Relaxed structures from a DFT study of an N vacancy near the interface of Si3N4 on the polar faces of Al0.25Ga0.75N

They can include metastable forms and reference structures, such as a clean host or a free molecule. Learned potentials proposed many of the starting structures, and made any amorphous part.

A periodic cell (Al20Ga55H21N145Si50, charge +2, net moment 1 μB), relaxed in r2SCAN:
291
Lattice="11.4786 0 0 -0.4415 11.4701 0 -0.3003 -0.2072 23.7841" pbc="T T T"
H 7.309 10.4 0.127
N 6.553 1.609 0.373
N 10.341 1.236 0.512
N 0.111 6.689 0.524
N 9.258 4.514 0.665
N 6.131 4.987 0.741
N 2.198 8.934 0.841
N 3.838 2.733 0.858
N 0.799 3.589 0.878
N 3.156 5.83 0.907
N 8.359 7.382 0.916
N 5.324 8.051 0.914
N 10.645 9.714 0.85
N 4.449 11.137 0.949
N 1.726 0.446 0.998
N 7.596 10.432 1.095
Ga 8.856 2.545 1.263
Ga 5.723 3.107 1.332
Ga 10.194 7.898 1.341
Al 0.509 1.721 1.393
Ga 11.008 4.936 1.425
Ga 7.876 5.579 1.447
Ga 1.864 7.086 1.376
Al 0.916 10.219 1.44
Al 9.366 11.015 1.371
Ga 3.434 0.895 1.52
Ga 2.624 4.139 1.48
Al 4.812 6.272 1.452
Ga 3.978 9.372 1.465
Ga 7.066 8.639 1.574
Ga 6.69 0.219 1.707
N 0.418 1.78 3.3
N 8.85 2.536 3.306
N 5.74 3.294 3.294
N 11.011 4.875 3.329
N 10.147 7.861 3.296
N 0.919 10.092 3.345
N 9.302 10.96 3.282
N 3.546 0.971 3.447
N 2.632 4.08 3.418
N 7.865 5.56 3.363
N 4.869 6.332 3.364
N 1.787 7.129 3.365
N 3.954 9.335 3.412
N 7.001 8.628 3.474
N 6.628 0.236 3.55
Ga 1.73 0.461 3.949
Al 3.084 5.848 3.941
Ga 10.163 1.263 3.982
Ga 7.075 2.065 4.019
Ga 3.96 2.772 3.994
Ga 0.853 3.543 3.982
Ga 9.251 4.316 3.971
Al 6.13 5.052 3.951
Ga 0.015 6.636 4
Ga 8.38 7.348 3.988
Al 5.26 8.089 4.016
Al 2.194 8.871 4
Ga 10.612 9.659 3.954
Ga 7.559 10.42 4.048
Ga 4.383 11.143 4.075
N 6.124 5.04 5.839
N 1.717 0.468 5.915
N 10.127 1.236 5.928
N 3.927 2.765 5.934
N 0.799 3.556 5.932
N 9.275 4.315 5.916
N 3.019 5.857 5.856
N -0.007 6.573 5.946
N 8.359 7.364 5.918
N 5.215 8.136 5.895
N 2.192 8.86 5.902
N 10.567 9.656 5.901
N 7.015 1.98 5.956
N 7.462 10.453 5.974
N 4.395 11.132 6.015
Al 6.574 0.217 6.547
Ga 8.796 2.513 6.537
Ga 2.591 4.061 6.521
Al 11.004 4.816 6.523
Ga 7.887 5.564 6.493
Ga 4.797 6.325 6.508
Al 1.739 7.108 6.496
Ga 10.132 7.881 6.54
Ga 6.997 8.64 6.518
Al 3.914 9.367 6.532
Ga 3.476 0.975 6.566
Ga 0.412 1.747 6.575
Ga 5.687 3.275 6.555
Ga 0.859 10.151 6.562
Ga 9.25 10.922 6.572
N 6.535 0.214 8.446
N 10.986 4.795 8.415
N 7.815 5.559 8.426
N 1.716 7.101 8.385
N 3.914 9.332 8.421
N 3.419 1.005 8.531
N 0.418 1.698 8.545
N 8.758 2.503 8.473
N 5.625 3.289 8.504
N 2.604 4.005 8.481
N 4.822 6.319 8.468
N 10.096 7.915 8.481
N 6.937 8.625 8.455
N 0.845 10.195 8.539
N 9.215 10.914 8.514
Ga 9.189 4.32 9.011
Al 6.097 5.039 9.04
Ga -0.054 6.605 9.018
Ga 8.303 7.362 9.01
Al 5.212 8.094 9.019
Ga 10.086 1.234 9.117
Ga 6.973 1.995 9.086
Al 3.89 2.759 9.091
Ga 0.827 3.518 9.117
Ga 3.012 5.814 9.063
Ga 2.145 8.858 9.109
Ga 7.427 10.405 9.08
Ga 4.305 11.138 9.051
Al 1.717 0.456 9.175
Ga 10.555 9.692 9.196
N 9.151 4.317 10.929
N 6.089 5.011 10.932
N -0.07 6.636 10.943
N 8.297 7.385 10.921
N 5.169 8.099 10.907
N 3.874 2.761 10.996
N 2.929 5.828 11.01
N 7.406 10.402 11.037
N 4.229 11.05 11
N 1.677 0.453 11.127
N 10.039 1.287 11.06
N 6.998 1.967 11.059
N 0.767 3.485 11.113
N 2.141 8.794 11.087
N 10.529 9.752 11.219
Al 8.745 2.578 11.536
Ga 10.916 4.855 11.499
Ga 4.743 6.288 11.51
Ga 6.444 0.147 11.577
Ga 5.648 3.238 11.601
Ga 7.821 5.62 11.552
Al 1.623 7.042 11.623
Ga 10.046 7.904 11.588
Ga 6.938 8.601 11.552
Al 3.886 9.273 11.578
Ga 3.472 0.975 11.671
Al 0.314 1.701 11.651
Ga 2.541 4.042 11.72
Ga 9.093 11.019 11.763
Ga 0.899 10.105 11.861
H 0.186 1.488 13.229
H 3.904 1.193 13.323
N 8.845 2.955 13.331
N 6.019 -0.097 13.399
N 10.707 5.175 13.433
N 4.889 6.143 13.418
N 6.886 8.296 13.45
N 7.976 5.764 13.476
N 1.327 7.062 13.51
N 9.898 7.801 13.487
N 2.841 4.198 13.603
N 3.968 8.683 13.57
N 5.495 3.175 13.69
N 8.942 -0.025 13.78
H -0.109 4.504 13.846
N 1.495 9.747 13.829
H 6.456 3.426 13.948
Si 9.048 4.555 13.901
H 4.145 9.635 13.934
Si 8.287 7.4 13.983
Si 5.404 7.635 14.039
Si 4.439 4.644 14.076
Si -0.309 6.808 14.057
H 0.305 2.598 14.209
Si 2.298 8.278 14.192
Si 5.465 1.299 14.326
H 9.254 10.985 14.362
Si 8.727 1.714 14.478
Si 6.883 11.189 14.472
N 7.137 1.405 15.048
N 0.444 3.284 14.972
Si 2.061 3.797 15.063
Si 0.788 10.464 15.151
N 1.561 0.663 15.356
N 10.603 10.642 15.522
N 9.97 1.795 15.65
N 9.105 4.307 15.573
N 8.302 7.81 15.698
N 4.604 0.466 15.752
N 3.256 2.759 15.781
N 4.489 4.981 15.781
N 11.007 6.788 15.815
N 5.558 7.793 15.771
N 6.556 10.286 15.881
Si -0.156 0.808 15.973
Si 10.481 3.378 15.977
N 2.748 7.699 16.036
Si 2.993 1.141 16.131
N 1.782 5.145 16.173
H 8.943 5.097 16.179
Si 6.96 8.668 16.321
Si 3.228 5.931 16.453
H 6.453 2.43 16.642
Si 9.698 7.639 16.652
N 1.143 9.71 16.749
Si 4.383 3.568 16.778
Si 5.186 10.961 16.786
Si 0.325 5.637 16.89
Si 4.317 8.024 16.86
N 5.773 2.751 17.347
N 10.98 4.162 17.407
Si -0.377 10.349 17.358
Si 1.603 8.289 17.453
N 4.288 9.595 17.547
N 10.052 9 17.592
N -0.114 0.605 17.658
N 2.695 1.207 17.805
H 6.835 6.123 17.768
N 9.426 6.51 17.935
N 4.018 6.592 17.88
N 6.999 8.924 18.057
N 6.457 0.235 18.199
H 2.167 0.459 18.236
N 3.479 3.966 18.194
N 0.686 6.901 18.209
Si 7.984 6.063 18.692
Si 5.918 1.782 18.763
Si 7.228 10.571 18.764
Si 2.771 2.528 18.867
Si 10.095 3.895 18.904
N 9.821 2.232 19.146
Si 3.999 5.337 19.131
Si 10.642 6.665 19.148
N 2.274 8.543 19.07
N 8.426 4.512 19.249
Si 3.78 9.307 19.176
Si 9.871 9.404 19.249
N 8.829 10.864 19.189
Si 10.603 0.601 19.26
N -0.263 10.404 19.306
Si 6.553 8.242 19.596
N 4.261 1.935 19.744
H 9.001 2.17 19.749
N -0.401 5.108 19.77
H 0.607 10.54 19.832
N 1.49 2.981 19.935
N 5.432 4.7 19.955
Si 1.761 7.171 19.959
N 2.525 5.668 20.071
N 7.548 6.986 20.137
N 10.03 7.946 20.144
N 4.897 8.301 20.123
N 6.641 2.461 20.191
N 4.014 10.609 20.234
Si 7.167 4.107 20.299
N 6.813 9.874 20.324
N 2.085 0.372 20.404
Si 1.144 4.59 20.454
Si 3.652 0.512 20.729
Si 5.066 3.139 20.689
Si 1.146 1.546 21.035
Si 5.231 9.804 21.033
N 11.036 0.914 21.128
Si 8.834 7.478 21.32
N 0.837 7.427 21.434
H 0.381 8.335 21.36
Si 7.583 10.255 21.867
N 7.378 4.384 22.026
N 8.514 0.415 22.104
N 0.797 4.866 22.152
N 9.627 6.095 22.151
N 8.412 8.847 22.212
N 4.083 0.91 22.33
N 4.561 3.538 22.254
H 5.383 6.096 22.327
Si 9.971 1.312 22.443
N 10.174 3.112 22.405
N 1.684 2.333 22.488
Si -0.102 6.28 22.522
N 5.784 10.433 22.488
H 7.739 0.892 22.576
Si 9.018 4.464 22.689
Si 5.773 4.748 22.784
Si 3.38 2.395 22.942
Si 0.409 3.417 22.945
Si 5.277 0.203 23.318
H 1.929 8.727 23.604
H 10.29 9.51 23.611
H 8.001 7.316 23.691
H 5.063 7.869 23.679

A periodic cell (Al20Ga55H21N145Si50, charge -2, net moment 1 μB), relaxed in r2SCAN:
291
Lattice="11.4786 0 0 -0.4415 11.4701 0 -0.3003 -0.2072 23.7841" pbc="T T T"
H 7.288 10.436 0.048
N 10.224 1.226 0.492
N 0.05 6.658 0.552
N 9.195 4.444 0.689
N 7.035 2.025 0.818
N 6.109 5.061 0.78
N 10.599 9.721 0.842
N 3.858 2.747 0.87
N 0.759 3.554 0.869
N 8.33 7.413 0.93
N 5.267 8.087 0.926
N 1.679 0.457 1.008
N 3.117 5.836 0.966
N 2.151 8.945 0.969
N 7.512 10.47 1.034
N 4.431 11.181 0.959
Ga 8.783 2.54 1.257
Ga 1.842 7.157 1.33
Ga 10.176 7.899 1.339
Al 9.293 10.997 1.333
Al 0.435 1.704 1.378
Ga 5.716 3.223 1.416
Ga 10.975 4.924 1.411
Ga 7.856 5.613 1.446
Al 0.919 10.189 1.419
Ga 6.615 0.34 1.527
Ga 3.4 0.928 1.501
Ga 2.596 4.137 1.469
Al 4.777 6.315 1.454
Ga 7.003 8.678 1.539
Ga 3.869 9.366 1.503
N 0.367 1.788 3.293
N 8.814 2.545 3.272
N 10.976 4.873 3.323
N 10.122 7.87 3.301
N 9.248 10.966 3.252
N 3.513 0.986 3.44
N 5.683 3.347 3.376
N 2.593 4.076 3.418
N 7.843 5.573 3.371
N 4.845 6.356 3.38
N 1.749 7.112 3.404
N 0.858 10.129 3.37
N 6.578 0.248 3.452
N 6.974 8.642 3.456
N 3.945 9.355 3.469
Ga 1.695 0.472 3.931
Al 3.053 5.854 3.919
Al 2.156 8.88 3.941
Ga 10.568 9.678 3.94
Ga 10.115 1.266 3.957
Ga 7.027 2.056 3.966
Ga 3.921 2.783 4.006
Ga 0.819 3.548 3.969
Ga 9.22 4.315 3.956
Al 6.104 5.085 3.975
Ga -0.008 6.636 3.993
Ga 8.353 7.369 3.972
Al 5.238 8.108 4.017
Ga 7.489 10.453 3.994
Ga 4.373 11.163 4.05
N 1.703 0.482 5.909
N 10.106 1.24 5.91
N 7.003 1.98 5.931
N 3.91 2.77 5.946
N 0.785 3.559 5.926
N 9.261 4.312 5.907
N 6.122 5.054 5.86
N 3.015 5.85 5.852
N -0.029 6.568 5.949
N 8.346 7.369 5.911
N 5.213 8.136 5.901
N 2.174 8.866 5.881
N 10.539 9.663 5.893
N 7.44 10.465 5.943
N 4.386 11.149 6.006
Al 6.562 0.225 6.538
Ga 8.776 2.513 6.526
Ga 5.68 3.276 6.544
Ga 2.578 4.065 6.524
Al 10.991 4.812 6.52
Ga 7.884 5.57 6.497
Ga 4.785 6.328 6.508
Al 1.731 7.11 6.464
Ga 10.12 7.885 6.529
Ga 6.992 8.652 6.506
Al 3.901 9.376 6.5
Ga 0.845 10.153 6.53
Ga 3.465 0.978 6.563
Ga 0.396 1.752 6.564
Ga 9.225 10.925 6.557
N 6.548 0.217 8.441
N 10.99 4.78 8.412
N 7.828 5.551 8.432
N 1.724 7.09 8.358
N 6.955 8.626 8.445
N 3.928 9.33 8.393
N 3.426 1.004 8.525
N 0.419 1.701 8.532
N 8.763 2.499 8.465
N 5.634 3.284 8.499
N 2.611 4.003 8.484
N 4.832 6.309 8.462
N 10.101 7.912 8.468
N 0.845 10.192 8.505
N 9.216 10.913 8.506
Ga 9.2 4.309 9.031
Ga -0.046 6.597 8.997
Ga 8.314 7.357 9.019
Al 5.227 8.085 9
Ga 10.093 1.231 9.116
Ga 6.983 1.998 9.096
Al 3.899 2.755 9.105
Ga 0.843 3.514 9.134
Al 6.107 5.032 9.051
Ga 3.024 5.814 9.07
Ga 2.154 8.855 9.075
Ga 7.431 10.404 9.091
Ga 4.314 11.134 9.051
Al 1.72 0.448 9.157
Ga 10.566 9.687 9.19
N 9.182 4.292 10.95
N 6.119 4.99 10.939
N -0.055 6.617 10.908
N 8.327 7.363 10.924
N 5.213 8.068 10.87
N 3.898 2.757 11.001
N 2.958 5.831 11.011
N 2.173 8.787 11.022
N 4.264 11.044 10.986
N 1.681 0.436 11.069
N 10.068 1.274 11.058
N 7.034 1.974 11.064
N 0.811 3.48 11.131
N 7.424 10.395 11.052
N 10.556 9.733 11.205
Ga 10.954 4.85 11.52
Ga 4.775 6.273 11.546
Al 3.926 9.251 11.545
Ga 6.458 0.158 11.588
Al 0.356 1.682 11.647
Al 8.784 2.556 11.575
Ga 5.661 3.223 11.634
Ga 7.849 5.6 11.585
Al 1.634 7.054 11.601
Ga 10.082 7.882 11.602
Ga 6.962 8.576 11.568
Ga 3.463 0.952 11.705
Ga 2.597 4.055 11.777
Ga 9.13 11 11.761
Ga 0.954 10.094 11.858
H 0.254 1.457 13.224
H 3.644 1.098 13.269
N 6.107 0.05 13.423
N 8.961 2.9 13.377
N 10.765 5.164 13.443
N 4.997 6.111 13.435
N 1.309 7.12 13.426
N 6.942 8.251 13.446
N 4.068 8.705 13.416
N 8.044 5.713 13.502
N 9.934 7.776 13.489
N 2.93 4.279 13.646
N 5.572 3.152 13.737
N 1.602 9.778 13.731
N 9.026 -0.041 13.806
H 6.538 3.437 13.944
H -0.037 4.503 13.859
Si 9.137 4.52 13.934
H 4.196 9.629 13.856
Si 8.336 7.37 14.003
Si -0.248 6.813 14.087
Si 5.421 7.635 14.057
Si 4.523 4.681 14.21
Si 2.398 8.234 14.185
H 0.431 2.592 14.272
H 9.33 10.924 14.348
Si 5.658 1.38 14.465
Si 6.957 11.174 14.488
Si 8.873 1.685 14.568
N 0.54 3.332 14.977
Si 2.141 3.889 15.105
Si 0.966 10.474 15.091
N 7.295 1.381 15.164
N 1.594 0.686 15.403
N 10.717 10.582 15.456
N 9.196 4.243 15.598
N 3.345 2.759 15.7
N 2.884 7.711 15.667
N 8.378 7.789 15.709
N 4.681 0.518 15.754
N 10.137 1.767 15.76
N -0.436 6.747 15.841
N 5.591 7.712 15.771
N 6.571 10.178 15.794
N 4.671 4.863 15.935
Si 10.628 3.4 16.03
Si -0.053 0.719 16.104
Si 3.044 1.197 16.14
H 9.02 5.02 16.221
N 1.875 5.194 16.238
Si 6.962 8.561 16.302
N 1.282 9.695 16.649
Si 9.738 7.518 16.706
Si 4.151 7.973 16.674
Si 5.234 10.884 16.745
Si 4.49 3.394 16.848
H 6.404 2.134 16.92
Si 3.377 5.465 16.995
Si 0.468 5.752 17.005
Si -0.344 10.076 17.063
N 4.126 9.634 17.318
N 11.057 4.185 17.465
N 5.68 2.435 17.579
H 6.791 6.019 17.704
N 10.181 8.882 17.693
N -0.11 0.213 17.81
N 2.626 1.397 17.797
N 9.379 6.392 17.937
N 3.949 6.741 17.941
Si 2.468 9.708 17.898
N 6.778 0.134 18.015
N 7.025 8.765 18.016
N 3.445 4.053 18.051
H 2.272 0.552 18.243
H 8.793 2.082 18.459
N 0.589 6.753 18.452
Si 7.915 5.953 18.654
Si 7.288 10.367 18.707
Si 2.645 2.771 18.811
N 9.686 2.16 18.942
Si 10.065 3.856 18.906
Si 5.896 1.335 18.988
Si 10.39 0.622 19.237
N 8.343 4.386 19.2
Si 10.556 6.506 19.221
N 8.882 10.688 19.28
N 2.172 8.752 19.416
Si 9.947 9.274 19.352
Si 4.236 6.266 19.632
Si 6.461 8.082 19.576
Si 1.438 10.3 19.736
N 4.965 0.012 19.815
N 1.251 2.991 19.849
N 10.909 4.965 19.933
Si 1.585 7.214 19.872
N 3.743 2.338 20.048
N 5.407 4.89 20.009
N 7.498 6.841 20.1
N 4.892 7.845 20.144
N 9.871 7.786 20.141
N -0.183 9.991 20.12
N 6.375 2.481 20.242
N 2.528 5.791 20.163
N 6.61 9.748 20.18
Si 7.09 4.047 20.302
Si 1.1 4.63 20.488
N 2.153 0.271 20.608
Si 4.873 3.384 20.635
Si 4.85 9.836 20.628
Si 3.779 0.774 20.718
H -0.486 10.639 20.854
N 10.973 0.925 21.02
Si 1.114 1.587 20.989
Si 8.69 7.374 21.312
N 0.66 7.37 21.43
H 0.214 8.284 21.394
Si 7.267 10.103 21.786
N 8.377 0.29 22.029
N 7.349 4.321 22.043
N 0.745 4.848 22.199
N 9.535 6.046 22.221
N 8.207 8.753 22.16
N 4.522 3.649 22.301
N 5.551 10.202 22.298
H 7.569 0.832 22.357
N 4.12 0.936 22.387
Si 9.816 1.266 22.383
N 1.673 2.327 22.445
N 10.11 3.047 22.397
H 5.477 6.147 22.389
Si -0.177 6.271 22.527
Si 8.961 4.42 22.694
H 3.069 9.898 22.664
Si 5.773 4.765 22.812
Si 3.438 2.416 22.94
Si 0.37 3.378 22.933
Si 4.134 10.866 23.02
H 10.279 9.494 23.602
H 7.976 7.358 23.702
H 4.97 7.937 23.689

A periodic cell (Al20Ga55H21N145Si50, charge -1), relaxed in r2SCAN:
291
Lattice="11.4786 0 0 -0.4415 11.4701 0 -0.3003 -0.2072 23.7841" pbc="T T T"
H 7.232 10.411 0.089
N 10.226 1.222 0.517
N 0.044 6.643 0.539
N 9.174 4.438 0.694
N 6.08 5.044 0.748
N 7.031 2.008 0.817
N 3.856 2.72 0.885
N 0.747 3.548 0.895
N 8.318 7.403 0.931
N 5.26 8.069 0.943
N 10.594 9.711 0.851
N 1.675 0.443 1.029
N 3.105 5.817 0.96
N 2.146 8.932 0.975
N 4.423 11.165 0.98
N 7.506 10.458 1.061
Ga 8.777 2.531 1.273
Ga 1.833 7.142 1.331
Ga 10.166 7.889 1.336
Al 9.288 10.987 1.346
Al 0.432 1.693 1.401
Ga 5.714 3.208 1.419
Ga 10.959 4.92 1.419
Ga 7.831 5.607 1.437
Al 0.913 10.174 1.433
Ga 3.393 0.903 1.533
Ga 2.588 4.123 1.48
Al 4.761 6.301 1.455
Ga 3.862 9.345 1.523
Ga 6.61 0.33 1.552
Ga 6.994 8.664 1.559
N 0.364 1.782 3.311
N 8.807 2.54 3.281
N 10.966 4.87 3.33
N 10.116 7.863 3.302
N 9.244 10.96 3.264
N 5.68 3.342 3.377
N 2.589 4.068 3.427
N 7.829 5.568 3.366
N 4.836 6.347 3.383
N 1.744 7.104 3.408
N 0.853 10.12 3.383
N 6.572 0.245 3.471
N 3.508 0.978 3.462
N 6.968 8.635 3.473
N 3.939 9.347 3.484
Ga 1.688 0.463 3.946
Al 3.047 5.848 3.927
Ga 10.563 9.67 3.947
Ga 10.109 1.261 3.967
Ga 7.022 2.053 3.979
Ga 3.917 2.778 4.014
Ga 0.811 3.544 3.976
Ga 9.21 4.314 3.958
Al 6.096 5.081 3.979
Ga -0.014 6.632 3.997
Ga 8.349 7.362 3.974
Al 5.233 8.1 4.028
Al 2.15 8.871 3.951
Ga 7.486 10.447 4.004
Ga 4.369 11.155 4.066
N 1.7 0.48 5.922
N 10.102 1.241 5.92
N 7 1.982 5.942
N 0.78 3.56 5.934
N 9.257 4.315 5.911
N 6.119 5.055 5.866
N 3.012 5.851 5.861
N 8.345 7.369 5.916
N 5.21 8.136 5.912
N 2.172 8.866 5.893
N 10.537 9.663 5.903
N 3.908 2.77 5.955
N -0.032 6.57 5.955
N 7.438 10.466 5.953
N 4.384 11.148 6.02
Al 6.561 0.227 6.544
Ga 8.774 2.517 6.531
Ga 5.678 3.279 6.549
Ga 2.574 4.066 6.524
Al 10.986 4.817 6.523
Ga 7.882 5.573 6.499
Ga 4.783 6.33 6.512
Al 1.727 7.111 6.469
Ga 10.118 7.885 6.534
Ga 6.992 8.652 6.508
Al 3.898 9.377 6.509
Ga 0.843 10.152 6.536
Ga 3.463 0.977 6.567
Ga 0.393 1.752 6.566
Ga 9.223 10.926 6.562
N 6.548 0.225 8.45
N 10.987 4.792 8.418
N 7.829 5.563 8.436
N 1.723 7.098 8.365
N 3.927 9.339 8.405
N 3.427 1.009 8.531
N 0.419 1.705 8.537
N 8.764 2.51 8.473
N 5.636 3.294 8.506
N 2.608 4.009 8.486
N 4.832 6.32 8.471
N 10.102 7.919 8.477
N 6.958 8.635 8.451
N 0.847 10.196 8.517
N 9.217 10.92 8.514
Ga 9.197 4.322 9.031
Al 6.11 5.043 9.047
Ga -0.045 6.606 9.003
Ga 8.316 7.366 9.021
Al 5.23 8.099 8.999
Ga 10.093 1.238 9.114
Ga 6.986 2.005 9.095
Al 3.899 2.761 9.095
Ga 0.836 3.52 9.124
Ga 3.022 5.821 9.061
Ga 2.156 8.861 9.079
Ga 7.433 10.414 9.092
Ga 4.316 11.144 9.056
Al 1.723 0.455 9.158
Ga 10.567 9.694 9.19
N 6.125 5.012 10.94
N -0.046 6.634 10.922
N 8.333 7.381 10.931
N 5.221 8.098 10.875
N 3.9 2.768 10.992
N 9.181 4.315 10.954
N 2.96 5.843 11.004
N 2.181 8.796 11.04
N 4.271 11.062 11.002
N 1.689 0.448 11.078
N 10.068 1.288 11.059
N 7.038 1.987 11.07
N 0.801 3.487 11.124
N 7.429 10.415 11.059
N 10.564 9.748 11.215
Ga 10.954 4.863 11.517
Ga 4.778 6.304 11.514
Al 3.933 9.273 11.544
Ga 6.465 0.175 11.601
Al 0.354 1.69 11.643
Al 8.79 2.576 11.571
Ga 5.666 3.24 11.599
Ga 7.852 5.623 11.592
Al 1.644 7.06 11.605
Ga 10.086 7.899 11.605
Ga 6.975 8.599 11.565
Ga 3.47 0.971 11.707
Ga 2.585 4.058 11.733
Ga 0.961 10.109 11.848
Ga 9.135 11.016 11.757
H 0.247 1.443 13.22
H 3.66 1.137 13.275
N 6.109 0.077 13.445
N 8.981 2.93 13.37
N 10.773 5.191 13.444
N 4.983 6.164 13.405
N 4.085 8.736 13.449
N 8.049 5.754 13.52
N 1.347 7.12 13.46
N 9.956 7.803 13.498
N 6.965 8.3 13.456
N 2.907 4.266 13.604
N 5.566 3.191 13.729
N 9.024 -0.013 13.819
N 1.649 9.787 13.754
H 6.528 3.495 13.932
H -0.039 4.515 13.853
Si 9.142 4.551 13.932
H 4.219 9.677 13.852
Si 8.357 7.414 14.022
Si 4.501 4.699 14.11
Si -0.24 6.828 14.096
Si 5.46 7.67 14.055
H 0.41 2.569 14.237
Si 2.43 8.255 14.159
H 9.332 10.952 14.353
Si 5.673 1.433 14.459
Si 6.961 11.228 14.516
Si 8.888 1.715 14.556
N 0.522 3.314 14.938
Si 2.11 3.887 15.069
Si 0.998 10.493 15.101
N 7.305 1.448 15.16
N 1.623 0.71 15.393
N 10.753 10.59 15.454
N 9.197 4.252 15.594
N 3.027 7.618 15.658
N 8.399 7.867 15.729
N 4.693 0.622 15.762
N 10.136 1.762 15.764
N 3.307 2.86 15.778
N 4.549 5.038 15.801
N -0.437 6.761 15.842
N 5.644 7.812 15.776
N 6.592 10.3 15.885
Si 10.625 3.393 16.007
Si -0.038 0.726 16.105
Si 3.059 1.262 16.128
H 9.037 5.025 16.226
N 1.811 5.193 16.181
Si 3.233 6.058 16.349
Si 7.003 8.666 16.341
N 1.314 9.658 16.629
H 6.469 2.497 16.73
Si 9.76 7.551 16.715
Si 4.403 3.667 16.828
Si 4.287 8.081 16.775
Si 5.19 10.979 16.771
Si 0.422 5.723 17.013
Si -0.312 10.079 17.066
N 4.079 9.707 17.266
N 5.759 2.781 17.415
N 11.057 4.162 17.446
H 6.807 6.061 17.667
N 10.199 8.903 17.702
N -0.078 0.217 17.804
N 2.632 1.364 17.775
N 3.912 6.695 17.834
N 9.403 6.403 17.926
Si 2.444 9.722 17.94
N 6.95 8.858 18.054
N 6.502 0.23 18.184
H 2.239 0.519 18.197
N 3.485 4.065 18.223
H 8.887 2.05 18.322
N 0.589 6.721 18.431
Si 7.929 5.984 18.623
Si 5.899 1.747 18.803
Si 7.191 10.457 18.804
N 9.706 2.154 18.919
Si 2.781 2.651 18.851
Si 10.042 3.851 18.879
Si 10.41 0.619 19.242
N 8.349 4.409 19.155
Si 3.958 5.508 19.167
Si 10.577 6.49 19.232
N 8.852 10.732 19.239
N 2.119 8.71 19.386
Si 9.925 9.29 19.353
Si 6.425 8.081 19.62
N 4.191 1.969 19.761
Si 1.625 7.161 19.842
Si 1.46 10.288 19.777
N 10.926 4.903 19.912
N 1.485 2.939 19.955
N 5.397 4.713 19.955
N 2.46 5.666 20.096
N 7.493 6.826 20.078
N 9.872 7.782 20.134
N -0.204 10.023 20.116
N 3.989 10.65 20.12
N 6.573 2.454 20.227
N 4.895 7.915 20.249
Si 7.123 4.1 20.287
N 6.673 9.771 20.268
Si 1.106 4.572 20.485
N 2.12 0.302 20.608
Si 3.802 0.521 20.738
Si 5.014 3.183 20.683
Si 4.951 9.514 20.797
H -0.496 10.614 20.895
N 10.953 0.956 21.028
Si 1.106 1.564 21.043
Si 8.7 7.353 21.31
N 0.676 7.305 21.391
H 0.24 8.224 21.354
Si 7.31 10.069 21.858
N 7.325 4.35 22.032
N 8.384 0.256 22.102
N 0.747 4.802 22.193
N 9.543 6.013 22.197
N 8.249 8.711 22.2
N 4.505 3.533 22.261
H 5.338 6.088 22.303
N 4.136 0.885 22.376
Si 9.808 1.26 22.417
N 10.092 3.037 22.423
N 5.573 10.066 22.41
H 7.583 0.784 22.47
N 1.654 2.271 22.513
Si -0.169 6.233 22.515
Si 8.946 4.41 22.703
H 3.102 9.841 22.676
Si 5.72 4.752 22.781
Si 3.413 2.337 22.97
Si 0.359 3.356 22.964
Si 4.157 10.817 23.049
H 10.274 9.484 23.611
H 7.966 7.375 23.705
H 4.971 7.935 23.707
